Relaxed structures: Zn0.9375Cd0.0625Se/Zn0.375Cd0.625S on GaAs(001)

Each layer is strained to the substrate's lattice, and an alloy is one quasirandom cell.

A superlattice of the two layers (Cd16S24Se24Zn32), relaxed in r2SCAN:
96
Lattice="7.9917 0 0 0 7.9917 0 0 0 34.2452" pbc="T T T"
Zn 4.001 0.033 0.736
Zn 4.003 3.94 0.705
Zn 7.984 3.943 0.745
Zn 7.982 0.034 0.766
Se 2.004 0.001 2.148
Se 2.008 3.968 2.13
Se 5.985 0.008 2.17
Se 5.983 3.962 2.154
Zn 2.004 1.988 3.546
Zn 2.003 5.976 3.544
Zn 5.988 1.989 3.589
Zn 5.989 5.977 3.559
Se 0.023 1.992 4.961
Se 3.973 1.992 4.969
Se 0.007 5.986 4.976
Se 3.989 5.986 4.982
Zn 0.028 0.009 6.384
Zn 3.969 0.008 6.386
Zn 0.028 3.976 6.38
Zn 3.969 3.977 6.384
Se 5.993 0.102 7.744
Se 5.994 3.891 7.737
Se 1.999 3.994 7.842
Se 2 7.986 7.849
Zn 2.004 1.999 9.272
Zn 5.989 2.001 9.273
Zn 2.006 5.986 9.27
Cd 5.988 5.99 9.271
Se 0.001 2.005 10.694
Se 3.996 2.009 10.714
Se 0.107 5.989 10.787
Se 3.891 5.982 10.809
Zn 0.024 0.023 12.133
Zn 3.973 0.022 12.149
Zn 0.022 3.976 12.154
Zn 3.972 3.975 12.196
Se 6.001 7.981 13.524
Se 1.991 0.007 13.577
Se 1.975 3.995 13.62
Se 6.014 4.011 13.568
Zn 6.018 1.98 14.933
Zn 1.974 1.98 14.992
Zn 1.972 6.018 15.022
Zn 6.019 6.018 14.996
Se 4.011 2.002 16.302
Se 7.976 1.915 16.394
Se 4.002 5.995 16.385
Se 7.984 6.104 16.482
Cd 3.999 0.048 18.027
Zn 7.983 0.068 17.989
Cd 4.002 3.954 18.029
Cd 7.986 3.967 18.003
S 1.863 0.133 19.398
S 6.125 0.131 19.411
S 1.992 3.881 19.552
S 6 3.882 19.565
Cd 1.948 6.049 20.843
Zn 1.956 1.963 20.876
Zn 6.036 1.962 20.886
Cd 6.043 6.049 20.856
S 3.994 1.865 22.105
S 0.002 1.995 22.241
S 3.992 6.108 22.297
S 0.004 5.993 22.431
Zn 0.002 0.038 23.589
Zn 3.995 0.039 23.58
Cd 3.996 3.936 23.588
Zn 0.002 3.954 23.599
S 1.999 0.02 24.842
S 5.994 0.02 24.839
S 1.876 3.996 24.98
S 6.118 3.996 24.978
Cd 1.946 1.957 26.452
Cd 6.047 1.957 26.45
Cd 1.948 6.054 26.461
Cd 6.044 6.054 26.46
S 3.996 1.996 27.892
S 3.996 6.002 27.953
S 0.001 1.87 28.05
S 0 6.137 28.109
Cd 0.001 3.975 29.445
Zn 0.002 0.045 29.497
Cd 3.994 0.037 29.471
Cd 3.994 3.965 29.45
S 1.891 0.117 30.889
S 6.101 0.118 30.884
S 1.998 3.875 30.987
S 5.993 3.874 30.982
Zn 1.973 1.97 32.335
Zn 6.018 1.97 32.331
Cd 1.978 6.019 32.312
Cd 6.013 6.019 32.3
S 3.998 1.964 33.608
S 7.988 1.981 33.657
S 4.001 5.997 33.805
S 7.986 5.991 33.85
